Relaxed structures: Cmcm BaPd(010) on F-43m HfPdSn(100)

2 cells of BaPd(010) on 2 of HfPdSn(100), with [101] along [001]; the film is strained by +1.4% and −3.4% in the plane and +1.8% along its normal. The learned potential PET-MAD placed the film on the substrate, for up to three pairs of terminations. DFT then relaxed up to 6 Å on each side of the interface, with the rest of the substrate held and the rest of the film rigid, and the same atoms of each slab alone.

The interface (8 Ba, 14 Hf, 22 Pd and 14 Sn atoms), relaxed in r2SCAN+rVV10:
58
Lattice="4.4555 4.4555 0 -4.4555 4.4555 0 0 0 46.08" pbc="T T F"
Pd -2.224 4.452 6.706
Sn 2.229 2.405 7.85
Sn 2.229 6.503 7.852
Hf 0.012 4.457 8.077
Hf 4.443 4.459 8.075
Pd 0.001 2.229 9.594
Pd 0 6.684 9.594
Hf 2.229 2.232 11.141
Hf 2.229 6.68 11.141
Sn -4.453 4.456 11.159
Sn -0.002 4.456 11.16
Pd -2.228 4.455 12.716
Pd 2.228 4.455 12.716
Hf 0 0 14.291
Sn -2.228 2.228 14.291
Sn 2.228 2.228 14.291
Hf 0 4.455 14.291
Pd 0 2.228 15.867
Pd 0 6.683 15.867
Sn 0 0 17.442
Hf -2.228 2.228 17.442
Hf 2.228 2.228 17.442
Sn 0 4.455 17.442
Pd -2.228 4.455 19.017
Pd 2.228 4.455 19.017
Hf 0 0 20.593
Sn -2.228 2.228 20.593
Sn 2.228 2.228 20.593
Hf 0 4.455 20.593
Pd 0 2.228 22.168
Pd 0 6.683 22.168
Sn 0 0.002 23.729
Sn 0 4.454 23.73
Hf -2.225 2.228 23.754
Hf 2.225 2.228 23.754
Pd -2.227 4.455 25.296
Pd 2.228 4.455 25.296
Hf 0 0.03 26.839
Hf 0 4.425 26.839
Sn -2.097 6.683 26.993
Sn 2.098 6.683 26.993
Pd 0.001 2.224 28.397
Ba -2.226 4.443 30.068
Ba 2.232 4.441 30.068
Pd 0.004 2.215 31.074
Pd 0.004 6.668 31.182
Pd 0.005 0.018 32.685
Pd 0.004 4.408 32.685
Ba -2.212 6.668 33.489
Ba 2.22 6.668 33.488
Ba 0.003 4.439 36.108
Ba 0.003 8.895 36.108
Pd -2.219 6.666 36.932
Pd 2.237 6.666 36.932
Pd -2.229 4.436 38.507
Pd 2.227 4.436 38.507
Ba 0.002 2.212 39.484
Ba 0.002 6.668 39.484

The strained slab of Cmcm BaPd(010) alone (8 Ba and 8 Pd atoms), relaxed in r2SCAN+rVV10:
16
Lattice="4.4555 4.4555 0 -4.4555 4.4555 0 0 0 22.4" pbc="T T F"
Ba -2.226 4.437 6.501
Ba 2.23 4.437 6.501
Pd 0 2.209 7.455
Pd 0 6.665 7.455
Pd 0.003 4.437 9.064
Pd 0.003 8.892 9.064
Ba -2.225 6.664 9.886
Ba 2.23 6.664 9.886
Ba 0.002 4.435 12.507
Ba 0.002 8.89 12.507
Pd -2.22 6.662 13.332
Pd 2.236 6.662 13.332
Pd -2.23 4.431 14.906
Pd 2.226 4.431 14.906
Ba 0.001 2.208 15.883
Ba 0.001 6.663 15.883
